Relaxed point defects in LiGa2HgZnNaS6 (C2)

Each is one defect in a periodic cell, named by the atoms that it adds and removes. Nearby atoms may have rearranged, and its site needn't be the most stable one. Unless it was free, the lattice is the bulk crystal's, which may come from another functional.

Ga in place of one Zn atom (Ga9Hg4Li4Na4S24Zn3, charge -1), relaxed in r2SCAN:
48
Lattice="-2.9213 -8.0559 5.625 2.9213 -8.0559 -5.625 11.6087 0 0.001" pbc="T T T"
S 7.099 -8.139 -4.209
S 12.916 -8.14 -4.191
Na 2.889 -9.679 -2.779
Na 8.69 -9.672 -2.835
Ga 5.797 -6.963 -2.803
Ga 11.613 -6.923 -2.834
Hg 2.905 -4.177 -2.773
Hg 8.71 -4.122 -2.766
S 4.304 -13.726 -1.441
S 10.001 -13.68 -1.405
S 4.503 -8.158 -1.406
S 10.263 -8.102 -1.439
S 1.265 -5.662 -1.354
S 7.083 -5.627 -1.382
S 1.417 -11.023 -1.062
S 7.222 -10.979 -1.125
S 4.346 -2.898 -1.078
S 10.185 -2.908 -1.077
Ga 11.573 -9.465 -0.072
Li 0.007 -14.966 0.015
Li 5.834 -15.034 0.02
Ga 2.968 -12.417 -0.011
Ga 8.667 -12.38 -0.044
Zn 5.796 -9.454 0.007
Li 2.927 -6.941 0.002
Li 8.675 -6.895 0.034
Ga -0.002 -4.314 0.004
Ga 5.79 -4.292 -0.009
Zn 2.894 -1.372 -0.006
Zn 8.712 -1.377 -0.004
S 10.179 -10.997 1.047
S 4.378 -10.998 1.112
S 1.433 -2.908 1.091
S 7.233 -2.892 1.054
S 1.628 -13.67 1.416
S 7.39 -13.663 1.419
S 1.261 -8.193 1.378
S 7.106 -8.152 1.406
S 4.525 -5.623 1.408
S 10.354 -5.636 1.401
Na 2.894 -9.68 2.811
Na 8.717 -9.676 2.788
Ga 5.814 -6.965 2.816
Ga 0.013 -6.949 2.827
Hg 2.894 -4.118 2.757
Hg 8.679 -4.135 2.75
S 4.5 -8.155 4.193
S -1.315 -8.125 4.194

Zn in place of one Na atom (Ga18Hg9Li9Na8S54Zn10, charge +1), relaxed in r2SCAN:
108
Lattice="-8.7257 8.0559 5.6245 -8.7257 -8.0559 5.6245 8.6683 8.0559 11.2512" pbc="T T T"
S -1.483 -0.217 1.542
Ga -2.851 1.088 2.872
S -4.202 -0.088 4.209
S -1.598 2.475 4.231
S -4.452 5.091 4.602
Li -8.703 -6.95 5.623
Ga -5.813 -4.323 5.596
Zn -2.871 -1.368 5.58
Li -5.833 1.111 5.631
Li -0.045 1.106 5.628
Ga 2.853 3.713 5.627
Ga -8.769 3.745 5.677
Ga -2.933 3.733 5.652
Zn -5.879 6.684 5.671
S -4.29 -2.969 6.646
S -10.201 -2.91 6.729
S -1.484 5.126 6.728
S -7.435 5.233 6.909
S -7.147 -5.58 7.018
S -7.428 -0.114 7.041
S -1.627 -0.093 7.038
S -4.23 2.421 7.049
S 1.546 2.424 7.03
S -4.548 7.966 7.04
S -10.041 2.411 7.057
Hg -8.737 -3.993 8.438
Na -5.777 -1.642 8.376
Ga -8.737 1.048 8.437
Hg -11.657 3.922 8.429
Hg -5.816 3.921 8.449
Hg -0.032 3.987 8.45
Zn -8.735 6.528 8.437
Ga -5.897 9.143 8.377
Na -11.693 -1.635 8.491
Ga -2.931 1.071 8.456
Na -2.935 6.471 8.45
Na 2.905 6.511 8.473
S -7.265 7.839 9.71
S -10.044 -0.114 9.834
S -4.235 -0.116 9.833
S -13.243 2.419 9.824
S -7.433 2.411 9.819
S -1.648 2.439 9.837
S -1.324 7.995 9.818
S -4.616 10.454 9.81
S 4.547 7.964 9.916
S -10.036 5.235 9.965
S -7.267 -2.911 10.144
S -4.384 5.109 10.153
S 1.42 5.134 10.155
Zn -8.742 -1.394 11.248
Li -11.642 1.109 11.243
Li -0.04 1.114 11.249
Ga -8.706 3.744 11.197
Ga 2.856 3.72 11.237
Zn -5.895 6.598 11.227
Zn -0.043 6.693 11.25
Li -2.956 9.174 11.228
Zn -2.959 -1.414 11.259
Li -5.827 1.101 11.253
Ga -2.935 3.722 11.266
Zn 5.814 6.599 11.276
Li 2.878 9.175 11.269
S -4.431 -2.954 12.354
S -7.314 5.108 12.364
S -1.501 5.135 12.351
S 4.305 5.107 12.35
S -10.036 2.474 12.602
S -4.627 7.968 12.583
S -7.448 -0.096 12.651
S -1.653 -0.111 12.653
S -4.227 2.42 12.682
S 1.566 2.437 12.665
S 1.242 7.998 12.676
S -1.342 10.482 12.679
S 4.537 10.454 12.689
Ga -8.753 1.099 14.022
Na -2.993 6.513 14.026
Na 2.853 6.48 14.043
Ga -5.883 9.126 14.047
Ga -2.921 1.069 14.078
Hg -11.666 3.944 14.075
Hg -5.833 3.945 14.074
Hg -0.046 3.988 14.054
Na -8.779 6.445 14.09
Ga -0.054 9.156 14.099
Hg -2.971 12.002 14.054
Hg 2.864 12.001 14.054
S -7.463 2.424 15.443
S -4.578 10.474 15.444
S -1.625 2.423 15.471
S -7.153 7.946 15.47
S -1.357 7.96 15.47
S 1.229 10.53 15.523
S -10.231 5.078 15.796
S -4.373 5.103 15.774
S 1.411 5.129 15.77
S -1.489 13.17 15.759
Ga -8.763 3.691 16.873
Ga -2.93 3.714 16.875
Zn -5.846 6.645 16.866
Zn -0.058 6.664 16.873
Li -2.977 9.156 16.871
S -7.294 5.074 17.952
S -4.571 7.943 18.29
Na -8.747 6.446 19.651
Ga -5.876 9.126 19.672
S -7.18 7.961 21.088

Li in place of one Hg atom (Ga18Hg8Li10Na9S54Zn9, charge -1), relaxed in r2SCAN:
108
Lattice="-8.7257 8.0559 5.6245 -8.7257 -8.0559 5.6245 8.6683 8.0559 11.2512" pbc="T T T"
S -1.617 -0.069 1.41
Ga -2.886 1.131 2.841
S -1.599 2.519 4.146
S -4.205 -0.08 4.209
S -4.361 5.128 4.537
Zn -2.926 -1.385 5.621
Li -5.829 1.11 5.621
Li -0.048 1.179 5.579
Ga -8.729 3.718 5.632
Ga -2.89 3.708 5.598
Ga 2.848 3.771 5.589
Zn -5.819 6.668 5.627
Li -8.698 -6.876 5.669
Ga -5.851 -4.347 5.655
Zn -8.788 -1.471 5.67
S -4.382 -2.925 6.715
S -7.29 5.12 6.726
S -1.498 5.132 6.736
S -10.108 -3.048 6.784
S -7.453 -0.098 7.012
S -1.628 -0.072 7.02
S -4.217 2.434 7.03
S 1.586 2.444 7.042
S -4.542 7.974 7.04
S -7.148 -5.537 7.101
S -10.03 2.437 7.052
Li -8.738 -4.192 8.436
Na -11.579 -1.639 8.418
Ga -8.737 1.057 8.435
Ga -2.936 1.084 8.429
Hg -5.822 3.966 8.426
Hg -0.029 3.977 8.409
Na -8.738 6.491 8.432
Na -2.945 6.477 8.439
Na 2.87 6.468 8.434
Ga -5.861 9.187 8.406
Na -5.891 -1.629 8.456
Hg -11.649 3.968 8.453
S -4.236 -0.106 9.819
S -13.253 2.434 9.844
S -7.444 2.434 9.823
S -1.645 2.438 9.83
S -7.132 7.985 9.835
S -1.325 7.966 9.843
S 4.476 7.964 9.838
S -4.547 10.49 9.842
S -10.018 -0.101 9.859
S -7.359 -3.048 10.088
S -10.178 5.121 10.149
S -4.387 5.117 10.157
S 1.421 5.106 10.153
Zn -8.683 -1.474 11.201
Zn -2.943 -1.396 11.243
Li -5.845 1.104 11.24
Li -0.04 1.122 11.249
Ga -8.742 3.717 11.245
Zn -5.852 6.681 11.236
Zn -0.036 6.656 11.248
Li -2.947 9.182 11.247
Li -11.643 1.106 11.251
Ga -2.942 3.721 11.25
Ga 2.868 3.717 11.255
Zn 5.772 6.678 11.263
Li 2.869 9.184 11.252
S -4.396 -2.928 12.344
S -7.301 5.118 12.34
S -1.492 5.107 12.347
S 4.311 5.116 12.347
S -7.461 -0.103 12.646
S -1.66 -0.086 12.657
S -10.045 2.444 12.67
S -4.249 2.435 12.661
S 1.566 2.437 12.671
S -4.556 7.965 12.661
S 1.249 7.969 12.656
S -1.338 10.493 12.675
S 4.469 10.494 12.657
Ga -8.752 1.073 14.047
Ga -2.947 1.098 14.069
Hg -11.692 3.972 14.068
Hg -5.847 3.993 14.071
Hg -0.046 3.976 14.094
Na -8.758 6.482 14.052
Na -2.951 6.464 14.059
Na 2.865 6.479 14.06
Ga -0.052 9.13 14.075
Ga -5.859 9.155 14.054
Hg 2.888 12.03 14.061
Hg -2.957 12.05 14.056
S -7.468 2.434 15.449
S -1.666 2.441 15.456
S -7.145 7.97 15.467
S -1.345 7.952 15.474
S -4.555 10.489 15.464
S 1.239 10.5 15.455
S -10.2 5.114 15.769
S -4.406 5.128 15.781
S 1.425 5.132 15.766
S -1.5 13.174 15.783
Ga -8.764 3.72 16.876
Ga -2.923 3.771 16.911
Zn -5.859 6.662 16.88
Li -2.959 9.159 16.885
S -7.325 5.114 17.978
S -4.565 7.947 18.308
Na -8.771 6.481 19.689
Ga -5.867 9.138 19.697
S -7.177 7.98 21.103
